Relaxed structures from a DFT study of an O dangling bond (backed by one Hf) near the interface of amorphous HfO2 on monolayer MoS2

They can include metastable forms and reference structures, such as a clean host or a free molecule. Learned potentials proposed many of the starting structures, and made any amorphous part.

A periodic cell (H7Hf46Mo16O96S32, charge +1), relaxed in r2SCAN+rVV10:
197
Lattice="12.6898 0 0 0 10.9897 0 0 0 19.6023" pbc="T T T"
S 1.329 1.419 1.532
S 4.485 1.425 1.532
S 7.658 1.422 1.51
S 10.853 1.43 1.542
S 6.071 4.158 1.517
S 9.27 4.152 1.526
S 12.441 4.154 1.526
S 1.334 6.91 1.514
S 4.471 6.93 1.545
S 7.661 6.913 1.504
S 10.849 6.897 1.489
S 2.923 9.677 1.519
S 6.075 9.675 1.54
S 9.26 9.688 1.516
S 12.452 9.671 1.488
S 2.905 4.16 1.555
Mo 10.863 8.738 3.032
Mo 2.906 0.507 3.095
Mo 6.078 0.51 3.088
Mo 9.246 0.515 3.075
Mo 12.434 0.49 3.08
Mo 1.323 3.244 3.105
Mo 4.5 3.25 3.096
Mo 7.666 3.254 3.068
Mo 10.853 3.26 3.099
Mo 2.909 5.997 3.095
Mo 6.079 5.998 3.066
Mo 9.253 5.998 3.057
Mo 12.436 5.997 3.067
Mo 1.335 8.743 3.062
Mo 7.661 8.743 3.064
Mo 4.497 8.757 3.091
S 1.304 1.399 4.641
S 7.66 1.432 4.64
S 10.827 1.409 4.644
S 6.093 4.179 4.631
S 9.248 4.181 4.632
S 12.433 4.189 4.649
S 1.326 6.918 4.636
S 4.507 6.917 4.634
S 7.666 6.914 4.621
S 10.834 6.917 4.596
S 9.268 9.633 4.572
S 12.438 9.631 4.601
S 2.904 9.658 4.645
S 6.093 9.663 4.648
S 4.495 1.42 4.655
S 2.923 4.167 4.663
H 9.048 10.155 6.645
H 11.34 7.32 6.969
H 9.068 3.396 7.128
O 2.48 1.889 7.184
O 12.144 2.578 7.349
O 11.943 10.643 7.315
O 9.193 10.812 7.338
O 12.195 7.429 7.405
Hf 10.791 1.209 7.521
O 5.231 3.604 7.612
O 1.69 4.722 7.636
O 3.781 6.596 7.565
O 4.308 9.664 7.819
O 9.027 2.831 7.919
O 1.91 9.639 7.956
O 5.124 0.956 8.228
Hf 3.713 4.708 8.215
Hf 3.052 0.362 8.283
Hf 1.149 2.795 8.325
O 11.105 4.944 8.389
O 7.577 8.967 8.426
Hf 12.663 9.224 8.419
Hf 6.485 2.439 8.551
O 6.729 5.5 8.622
Hf 0.198 5.766 8.595
Hf 3.304 8.095 8.681
Hf 5.956 10.142 8.842
O 1.366 7.413 9.101
O 7.473 0.628 9.202
O 1.075 1.056 9.292
O 10.469 0.732 9.421
O 7.36 4.413 9.389
O 10.688 8.826 9.406
Hf 9.122 10.091 9.358
O 3.054 3.169 9.521
O 9.102 6.371 9.46
Hf 7.268 7.228 9.537
Hf 9.663 4.379 9.586
O 5.329 8.035 9.61
O 0.754 4.219 10.016
O 3.683 5.584 10.092
O 3.17 0.066 10.288
O 12.193 6.527 10.431
O 0.47 9.631 10.358
O 5.938 2.541 10.452
O 11.168 3.202 10.565
O 3.099 8.2 10.847
O 8.425 8.527 10.837
O 5.802 10.545 10.777
O 8.536 2.759 10.863
Hf 10.258 7.336 10.954
Hf 1.159 0.467 11.192
O 6.591 6.24 11.24
Hf 0.925 7.861 11.211
Hf 10.308 1.593 11.288
Hf 2.774 4.009 11.325
O 8.861 10.954 11.269
Hf 7.077 1.058 11.38
O 10.271 5.324 11.401
Hf 4.617 6.807 11.423
Hf 6.794 4.149 11.588
Hf 12.2 4.684 11.672
Hf 4.032 10.104 11.838
O 1.498 5.563 11.962
O 12.017 0.748 12.148
O 1.774 2.278 12.059
O 11.658 8.245 12.132
O 4.838 4.439 12.19
O 5.288 8.555 12.462
O 2.082 10.233 12.502
Hf 8.255 9.319 12.776
O 4.544 0.568 13.019
O 6.826 2.465 12.966
O 8.17 4.677 13.026
O 9.289 7.407 12.974
O 1.491 7.904 13.086
O 9.782 1.725 13.246
O 7.156 10.923 13.166
O 3.756 6.594 13.275
O 12.322 3.573 13.359
O 9.955 9.852 13.497
O 2.762 4.049 13.611
O 12.188 6.149 13.664
Hf 1.769 6.088 14.032
Hf 11.18 0.388 14.121
Hf 1.346 2.6 14.134
Hf 11.062 7.958 14.066
O 6.013 6.002 14.231
Hf 8.529 3.029 14.281
Hf 5.867 0.881 14.432
Hf 8.062 6.298 14.387
Hf 5.088 7.847 14.366
O 7.235 8.348 14.407
Hf 1.599 9.468 14.408
Hf 4.6 4.533 14.451
O 12.246 9.626 14.536
O 1.726 0.553 14.664
O 3.547 9.098 14.856
O 4.782 2.535 15.083
O 10 6.187 15.131
Hf 11.56 4.786 15.191
O 12.451 1.766 15.328
O 0.924 4.555 15.321
O 10.182 3.272 15.442
O 1.34 7.544 15.416
O 7.506 1.797 15.499
O 7.819 4.544 15.501
O 3.35 5.74 15.548
O 5.711 10.254 15.602
O 10.18 0.553 15.786
O 9.951 8.721 15.862
O 2.277 2.612 16.094
O 11.982 6.536 16.449
O 5.245 7.801 16.4
O 7.861 6.943 16.471
O 5.287 4.512 16.589
Hf 7.09 8.903 16.625
Hf 1.291 0.731 16.713
O 1.636 9.685 16.664
Hf 3.884 9.51 16.868
Hf 11.233 2.088 17.03
Hf 4.242 2.482 17.067
Hf 10.164 7.124 17.112
O 8.085 10.55 17.12
O 11.831 4.08 17.16
O 3.353 0.541 17.273
Hf 1.231 3.993 17.293
Hf 7.203 5.081 17.323
Hf 0.814 7.731 17.285
Hf 10.263 10.198 17.338
O 12.073 0.132 17.39
Hf 7.755 1.57 17.473
Hf 3.796 5.983 17.485
O 3.054 7.916 17.822
O 5.808 1.558 17.867
O 1.616 5.922 17.888
O 11.589 8.48 17.942
O 0.556 2.217 18.001
O 7.827 3.443 18.127
O 3.254 3.989 18.064
O 5.646 9.52 18.13
O 9.748 1.278 18.176
O 9.167 5.666 18.223
O 8.922 8.532 18.232
O 5.681 6.071 18.523
H 5.816 10.417 18.462
H 9.545 4.886 18.647
H 5.849 6.818 19.109
H 8.805 8.394 19.178

A periodic cell (H7Hf46Mo16O96S32, charge +1), relaxed in r2SCAN+rVV10:
197
Lattice="12.6898 0 0 0 10.9897 0 0 0 19.6023" pbc="T T T"
S 1.376 1.347 1.549
S 7.698 1.353 1.521
S 10.897 1.359 1.546
S 6.11 4.094 1.529
S 9.31 4.086 1.528
S 12.491 4.085 1.538
S 1.383 6.838 1.538
S 7.701 6.846 1.518
S 10.896 6.83 1.5
S 2.968 9.602 1.549
S 9.305 9.618 1.531
S 12.5 9.596 1.506
S 4.528 1.352 1.555
S 2.951 4.09 1.577
S 4.515 6.858 1.571
S 6.116 9.6 1.561
Mo 10.907 8.669 3.045
Mo 2.95 0.435 3.119
Mo 6.123 0.439 3.104
Mo 9.291 0.449 3.08
Mo 12.475 0.421 3.091
Mo 1.368 3.171 3.123
Mo 4.545 3.18 3.115
Mo 7.708 3.188 3.072
Mo 10.894 3.191 3.098
Mo 2.954 5.926 3.12
Mo 6.124 5.928 3.081
Mo 9.296 5.931 3.061
Mo 12.477 5.926 3.08
Mo 1.378 8.668 3.087
Mo 4.541 8.682 3.119
Mo 7.707 8.676 3.079
S 10.869 1.348 4.647
S 7.71 1.366 4.644
S 6.144 4.109 4.642
S 9.293 4.113 4.633
S 7.717 6.845 4.632
S 10.874 6.845 4.602
S 9.316 9.571 4.584
S 12.475 9.566 4.613
S 1.345 1.329 4.654
S 4.543 1.349 4.671
S 2.966 4.093 4.681
S 12.469 4.115 4.654
S 1.365 6.842 4.655
S 4.559 6.84 4.657
S 2.949 9.583 4.667
S 6.143 9.594 4.665
H 9.117 10.123 6.662
O 2.51 1.916 7.116
H 9.039 3.358 7.145
H 11.253 7.349 7.068
O 11.959 10.648 7.262
O 9.204 10.793 7.349
O 12.157 2.575 7.351
O 3.489 6.764 7.439
O 12.162 7.457 7.375
Hf 10.814 1.189 7.581
O 5.34 3.619 7.636
O 1.701 4.812 7.627
O 4.305 9.737 7.825
O 8.986 2.796 7.936
O 1.906 9.741 8.001
Hf 3.855 4.897 8.205
O 5.724 5.957 8.161
Hf 3.116 0.459 8.302
O 5.188 1.016 8.252
Hf 1.206 2.877 8.259
O 11.077 4.968 8.391
O 7.527 8.879 8.446
Hf 12.65 9.247 8.428
Hf 6.624 2.493 8.647
Hf 0.17 5.8 8.584
Hf 3.232 8.208 8.705
Hf 5.968 10.127 8.877
O 1.282 7.507 9.102
O 7.507 0.607 9.225
O 1.136 1.17 9.294
O 9.034 6.405 9.343
Hf 7.059 6.919 9.292
O 3.124 3.285 9.435
O 10.687 8.809 9.365
Hf 9.074 10.028 9.378
O 10.506 0.67 9.453
O 7.426 4.437 9.525
Hf 9.594 4.385 9.594
O 5.266 8.113 9.646
O 0.756 4.232 9.999
O 3.58 5.72 10.057
O 3.178 0.123 10.303
O 12.155 6.525 10.426
O 0.425 9.699 10.363
O 5.945 2.528 10.496
O 11.143 3.204 10.563
O 8.422 8.54 10.828
O 5.803 10.578 10.806
O 8.555 2.663 10.92
Hf 10.165 7.344 10.896
O 3.034 8.272 10.868
O 6.512 6.263 11.143
Hf 1.162 0.514 11.178
Hf 0.843 7.902 11.213
Hf 10.317 1.573 11.297
Hf 2.737 4.059 11.263
O 8.872 10.931 11.293
Hf 7.106 1.065 11.426
O 10.203 5.337 11.355
Hf 4.566 6.88 11.411
Hf 6.78 4.174 11.534
Hf 12.161 4.698 11.637
Hf 4.025 10.145 11.848
O 1.456 5.596 11.946
O 1.766 2.332 12.034
O 4.789 4.485 12.132
O 11.581 8.258 12.093
O 12.04 0.777 12.194
O 5.261 8.584 12.477
O 2.068 10.284 12.506
Hf 8.24 9.317 12.745
O 6.806 2.481 12.994
O 8.143 4.702 13.01
O 9.245 7.411 12.973
O 4.516 0.587 13.06
O 1.429 7.942 13.079
O 7.151 10.928 13.196
O 9.777 1.725 13.264
O 12.296 3.609 13.345
O 3.712 6.636 13.267
O 9.934 9.856 13.51
O 2.732 4.086 13.589
O 12.151 6.177 13.647
Hf 1.741 6.115 14.009
Hf 11.026 7.977 14.04
Hf 11.16 0.39 14.13
Hf 1.318 2.633 14.112
O 5.984 6.013 14.198
Hf 8.511 3.052 14.26
Hf 5.863 0.91 14.437
Hf 4.571 4.543 14.403
Hf 8.032 6.314 14.38
Hf 5.057 7.855 14.367
O 7.2 8.359 14.411
Hf 1.584 9.502 14.398
O 12.227 9.624 14.546
O 1.699 0.586 14.664
O 3.535 9.134 14.857
O 4.769 2.571 15.078
O 9.974 6.215 15.129
Hf 11.537 4.815 15.173
O 12.431 1.8 15.33
O 0.901 4.587 15.305
O 10.163 3.303 15.44
O 1.357 7.567 15.409
O 7.502 1.828 15.509
O 7.801 4.562 15.499
O 3.342 5.753 15.53
O 5.7 10.293 15.635
O 10.163 0.577 15.804
O 9.902 8.755 15.878
O 2.262 2.648 16.082
O 11.967 6.581 16.422
O 5.229 7.822 16.4
O 7.834 6.961 16.475
O 5.273 4.537 16.599
Hf 7.085 8.933 16.604
Hf 1.276 0.766 16.707
O 1.622 9.719 16.661
Hf 3.873 9.547 16.863
Hf 11.216 2.124 17.024
Hf 4.228 2.524 17.058
Hf 10.145 7.148 17.1
O 11.814 4.119 17.154
O 8.068 10.577 17.165
O 3.338 0.577 17.274
Hf 1.215 4.029 17.275
Hf 7.18 5.105 17.315
Hf 0.802 7.764 17.262
Hf 10.248 10.224 17.347
O 12.06 0.166 17.402
Hf 7.742 1.604 17.474
Hf 3.784 6.015 17.461
O 3.045 7.949 17.825
O 5.792 1.603 17.875
O 1.598 5.957 17.878
O 11.573 8.505 17.944
O 0.546 2.257 18.003
O 7.808 3.477 18.15
O 3.235 4.026 18.066
O 5.638 9.523 18.144
O 9.737 1.324 18.192
O 9.159 5.694 18.232
O 8.907 8.543 18.244
O 5.665 6.124 18.533
H 5.823 10.422 18.464
H 9.54 4.885 18.594
H 5.832 6.973 18.961
H 8.781 8.354 19.179

A periodic cell (H7Hf46Mo16O96S32, charge +2, net moment 1 μB), relaxed in r2SCAN+rVV10:
197
Lattice="12.6898 0 0 0 10.9897 0 0 0 19.6023" pbc="T T T"
S 7.724 1.396 1.522
S 10.927 1.401 1.548
S 6.138 4.135 1.537
S 9.339 4.125 1.532
S 12.521 4.125 1.544
S 1.415 6.877 1.543
S 7.728 6.884 1.52
S 10.925 6.868 1.498
S 12.533 9.638 1.507
S 9.338 9.662 1.517
S 1.408 1.39 1.555
S 4.557 1.395 1.563
S 2.984 4.132 1.588
S 4.545 6.9 1.579
S 3 9.643 1.555
S 6.144 9.645 1.564
Mo 10.936 8.711 3.038
Mo 2.98 0.476 3.126
Mo 6.153 0.482 3.108
Mo 9.32 0.489 3.076
Mo 12.503 0.462 3.093
Mo 1.399 3.212 3.131
Mo 4.576 3.22 3.124
Mo 7.738 3.23 3.076
Mo 10.922 3.232 3.102
Mo 2.985 5.968 3.129
Mo 6.154 5.97 3.087
Mo 9.326 5.972 3.06
Mo 12.505 5.967 3.082
Mo 1.408 8.708 3.089
Mo 4.572 8.722 3.124
Mo 7.74 8.719 3.073
S 7.744 1.406 4.644
S 10.894 1.386 4.647
S 6.176 4.15 4.649
S 9.323 4.156 4.636
S 7.75 6.89 4.631
S 10.901 6.889 4.599
S 9.348 9.613 4.578
S 12.502 9.605 4.61
S 1.373 1.369 4.653
S 4.574 1.389 4.677
S 2.997 4.134 4.688
S 12.495 4.157 4.658
S 1.39 6.883 4.658
S 4.59 6.883 4.664
S 2.978 9.622 4.67
S 6.179 9.634 4.665
H 9.129 10.123 6.675
O 2.508 1.896 7.103
H 11.241 7.347 7.075
H 9.034 3.357 7.152
O 12.151 2.568 7.335
O 11.936 10.643 7.269
O 3.503 6.747 7.432
O 12.152 7.453 7.377
O 9.193 10.801 7.359
Hf 10.803 1.193 7.594
O 5.333 3.636 7.625
O 1.689 4.792 7.612
O 4.307 9.721 7.822
O 8.979 2.796 7.945
O 1.903 9.727 7.986
Hf 1.2 2.861 8.241
Hf 3.842 4.881 8.177
O 5.759 5.976 8.167
Hf 3.117 0.442 8.292
O 5.184 0.994 8.257
O 11.081 4.952 8.394
Hf 12.651 9.244 8.42
O 7.541 8.876 8.456
Hf 6.582 2.502 8.622
Hf 0.171 5.793 8.569
Hf 3.236 8.183 8.68
Hf 5.969 10.119 8.871
O 1.284 7.495 9.098
O 7.503 0.604 9.244
O 1.122 1.152 9.276
O 9.064 6.411 9.344
Hf 7.112 6.942 9.346
O 3.109 3.265 9.419
O 10.686 8.813 9.382
Hf 9.075 10.031 9.385
O 10.498 0.679 9.472
O 7.433 4.449 9.537
Hf 9.595 4.382 9.589
O 5.276 8.085 9.636
O 0.757 4.226 9.989
O 3.588 5.694 10.045
O 3.166 0.121 10.304
O 12.157 6.523 10.423
O 0.421 9.688 10.361
O 5.944 2.524 10.494
O 11.14 3.191 10.569
O 8.408 8.52 10.834
O 5.787 10.563 10.802
Hf 10.178 7.341 10.897
O 3.036 8.257 10.857
O 8.555 2.654 10.974
Hf 1.173 0.5 11.152
Hf 2.727 4.05 11.231
O 6.524 6.26 11.175
Hf 0.856 7.894 11.2
Hf 10.296 1.573 11.315
O 8.874 10.915 11.312
Hf 7.093 1.048 11.413
O 10.206 5.333 11.355
Hf 4.567 6.866 11.392
Hf 6.788 4.161 11.528
Hf 12.159 4.694 11.615
Hf 4.02 10.125 11.839
O 1.45 5.587 11.94
O 1.738 2.33 12.021
O 4.788 4.463 12.132
O 11.587 8.246 12.114
O 12.045 0.751 12.2
O 5.25 8.567 12.475
O 2.06 10.258 12.496
Hf 8.246 9.307 12.754
O 6.801 2.456 13.012
O 8.152 4.678 13.013
O 9.245 7.401 12.982
O 4.498 0.551 13.08
O 1.435 7.922 13.076
O 7.138 10.906 13.191
O 9.805 1.681 13.321
O 12.274 3.618 13.347
O 3.708 6.615 13.251
O 9.938 9.849 13.55
O 2.714 4.077 13.581
O 12.147 6.172 13.654
Hf 1.745 6.101 14
Hf 11.022 7.945 14.044
Hf 11.239 0.344 14.082
Hf 1.29 2.647 14.078
O 5.975 5.988 14.199
Hf 8.498 3.023 14.258
Hf 5.859 0.89 14.435
Hf 4.565 4.518 14.369
Hf 8.016 6.284 14.366
Hf 5.044 7.827 14.354
O 7.186 8.335 14.404
Hf 1.594 9.472 14.382
O 1.647 0.58 14.617
O 12.232 9.571 14.565
O 3.537 9.133 14.864
O 4.772 2.559 15.07
O 9.952 6.192 15.133
Hf 11.529 4.815 15.162
O 12.406 1.817 15.318
O 0.89 4.59 15.315
O 1.38 7.556 15.413
O 7.534 1.778 15.534
O 10.151 3.288 15.469
O 7.78 4.524 15.495
O 3.35 5.74 15.514
O 5.716 10.286 15.655
O 10.274 0.486 15.865
O 9.761 8.757 15.938
O 2.246 2.642 16.066
O 11.932 6.641 16.379
O 5.23 7.809 16.389
O 7.811 6.915 16.463
Hf 1.313 0.778 16.64
O 5.253 4.507 16.611
Hf 7.086 8.896 16.587
O 1.595 9.73 16.663
Hf 3.888 9.535 16.865
Hf 11.176 2.171 17.013
Hf 4.226 2.541 17.047
Hf 10.091 7.12 17.101
O 11.964 0.144 17.244
O 3.339 0.574 17.22
O 11.802 4.15 17.167
Hf 0.782 7.77 17.244
O 8.044 10.564 17.225
Hf 1.195 4.017 17.274
Hf 7.152 5.083 17.311
Hf 3.763 6.008 17.449
Hf 10.117 10.151 17.443
Hf 7.701 1.602 17.512
O 1.56 5.955 17.843
O 3.026 7.941 17.805
O 5.757 1.617 17.896
O 0.487 2.193 17.956
O 11.491 8.524 17.961
O 3.195 4.022 18.058
O 9.727 1.315 18.183
O 7.806 3.469 18.161
O 9.126 5.684 18.25
O 5.636 9.462 18.151
O 8.81 8.477 18.278
O 5.638 6.114 18.521
H 5.84 10.331 18.529
H 9.494 4.882 18.64
H 5.802 6.964 18.949
H 8.638 8.211 19.187

A periodic cell (H7Hf46Mo16O96S32, charge +3), relaxed in r2SCAN+rVV10:
197
Lattice="12.6898 0 0 0 10.9897 0 0 0 19.6023" pbc="T T T"
S 7.648 1.31 1.524
S 9.255 4.046 1.531
S 12.439 4.04 1.542
S 6.057 4.053 1.531
S 1.33 6.792 1.543
S 7.65 6.804 1.525
S 10.843 6.79 1.508
S 9.253 9.572 1.54
S 12.445 9.551 1.517
S 1.324 1.302 1.558
S 4.475 1.306 1.559
S 10.844 1.314 1.553
S 2.897 4.044 1.579
S 4.466 6.81 1.572
S 2.914 9.555 1.558
S 6.063 9.555 1.57
Mo 2.897 0.391 3.126
Mo 6.072 0.396 3.105
Mo 9.239 0.406 3.081
Mo 12.422 0.378 3.098
Mo 1.317 3.124 3.128
Mo 4.489 3.134 3.114
Mo 7.655 3.146 3.07
Mo 10.839 3.149 3.096
Mo 2.901 5.88 3.12
Mo 6.071 5.885 3.084
Mo 9.243 5.888 3.064
Mo 12.422 5.881 3.083
Mo 1.323 8.621 3.092
Mo 4.487 8.633 3.121
Mo 7.655 8.633 3.084
Mo 10.854 8.627 3.053
S 7.66 1.325 4.641
S 10.815 1.31 4.642
S 6.091 4.061 4.639
S 9.24 4.069 4.631
S 7.665 6.801 4.635
S 10.821 6.8 4.605
S 9.262 9.533 4.59
S 12.422 9.525 4.613
S 1.301 1.289 4.66
S 4.492 1.305 4.666
S 2.912 4.048 4.675
S 12.412 4.068 4.651
S 1.31 6.792 4.651
S 4.504 6.792 4.657
S 2.898 9.533 4.665
S 6.091 9.551 4.665
H 9.113 10.073 6.695
H 11.222 7.466 7.05
O 2.481 2.056 7.123
H 9.033 3.373 7.164
O 11.902 10.668 7.196
O 12.059 2.588 7.324
O 12.14 7.547 7.338
O 9.15 10.767 7.362
O 3.407 6.817 7.483
Hf 10.741 1.178 7.588
O 1.61 4.856 7.601
O 5.528 4.093 7.81
O 4.312 9.897 7.818
O 8.969 2.798 7.946
O 5.726 5.564 7.975
O 1.899 9.892 7.971
O 5.259 1.212 8.175
Hf 3.615 4.965 8.246
Hf 3.142 0.624 8.319
Hf 1.067 2.925 8.28
O 11.017 5.042 8.359
Hf 12.654 9.331 8.405
O 7.548 8.838 8.483
Hf 0.103 5.881 8.585
Hf 3.195 8.341 8.622
Hf 6.752 2.489 8.742
Hf 6.027 10.154 8.796
O 1.244 7.612 9.077
O 7.53 0.622 9.229
O 1.089 1.211 9.277
Hf 7.049 6.734 9.254
O 3.06 3.291 9.45
O 9.019 6.441 9.389
O 5.282 7.999 9.449
O 10.716 8.809 9.385
Hf 9.09 9.981 9.416
O 10.505 0.644 9.461
Hf 9.624 4.407 9.62
O 7.461 4.477 9.552
O 0.612 4.272 9.886
O 3.596 5.679 10.118
O 3.188 0.271 10.316
O 0.412 9.786 10.351
O 5.959 2.516 10.522
O 12.196 6.555 10.466
O 11.113 3.194 10.57
O 3.066 8.394 10.749
O 5.8 10.526 10.718
O 8.516 2.632 10.896
Hf 10.193 7.354 10.941
O 8.473 8.546 10.884
O 6.456 6.238 11.106
Hf 1.159 0.582 11.17
Hf 0.82 8.01 11.188
Hf 10.296 1.559 11.308
Hf 4.559 7.054 11.301
O 8.852 10.932 11.313
Hf 2.911 4.019 11.38
O 10.243 5.348 11.357
Hf 7.065 1.022 11.475
Hf 6.824 4.144 11.591
Hf 12.211 4.683 11.634
Hf 4.034 10.255 11.845
O 1.506 5.445 11.957
O 1.782 2.367 12.054
O 11.614 8.303 12.114
O 12.048 0.802 12.199
O 4.856 4.27 12.224
O 5.222 8.642 12.475
O 2.08 10.319 12.48
Hf 8.292 9.311 12.786
O 4.669 0.718 12.946
O 6.886 2.464 13.03
O 8.203 4.695 13.021
O 9.299 7.407 13.011
O 1.515 7.936 13.014
O 3.751 6.588 13.122
O 7.167 10.892 13.229
O 9.799 1.724 13.278
O 12.311 3.606 13.37
O 9.982 9.863 13.539
O 12.199 6.182 13.619
O 2.793 4.061 13.66
Hf 1.798 6.109 13.972
Hf 11.198 0.398 14.139
Hf 1.343 2.64 14.137
Hf 11.082 7.97 14.079
O 6.027 5.971 14.162
Hf 8.559 3.052 14.294
Hf 5.036 7.776 14.333
Hf 4.641 4.493 14.43
Hf 8.062 6.311 14.395
O 7.188 8.338 14.398
Hf 1.628 9.504 14.373
Hf 5.92 0.926 14.475
O 12.277 9.631 14.554
O 1.743 0.596 14.663
O 3.588 9.161 14.82
O 4.795 2.533 15.133
O 10 6.184 15.141
Hf 11.586 4.818 15.152
O 0.955 4.609 15.313
O 12.469 1.797 15.356
O 1.413 7.58 15.36
O 7.537 1.824 15.541
O 10.21 3.298 15.462
O 7.82 4.557 15.517
O 3.461 5.867 15.457
O 5.721 10.349 15.691
O 10.2 0.583 15.824
O 9.925 8.747 15.884
O 2.282 2.647 16.113
O 12 6.649 16.335
O 5.26 7.836 16.361
O 7.859 6.959 16.477
O 5.296 4.537 16.606
Hf 7.107 8.931 16.585
O 1.664 9.723 16.63
Hf 1.299 0.767 16.714
Hf 3.915 9.562 16.842
Hf 11.244 2.139 17.041
Hf 4.245 2.512 17.104
Hf 10.176 7.135 17.099
O 11.844 4.155 17.153
Hf 0.844 7.786 17.218
O 8.097 10.571 17.181
O 3.357 0.577 17.308
Hf 1.238 4.038 17.287
Hf 7.201 5.108 17.329
O 12.089 0.163 17.416
Hf 3.817 6.042 17.431
Hf 10.273 10.219 17.355
Hf 7.76 1.595 17.512
O 1.63 5.982 17.831
O 3.086 7.966 17.807
O 5.815 1.611 17.936
O 11.614 8.491 17.945
O 0.551 2.266 18.018
O 3.259 4.055 18.067
O 9.764 1.324 18.216
O 7.829 3.479 18.172
O 8.951 8.533 18.246
O 5.677 9.469 18.155
O 9.181 5.698 18.252
O 5.682 6.169 18.527
H 5.876 10.354 18.502
H 9.561 4.877 18.585
H 5.843 7.056 18.876
H 8.814 8.312 19.171
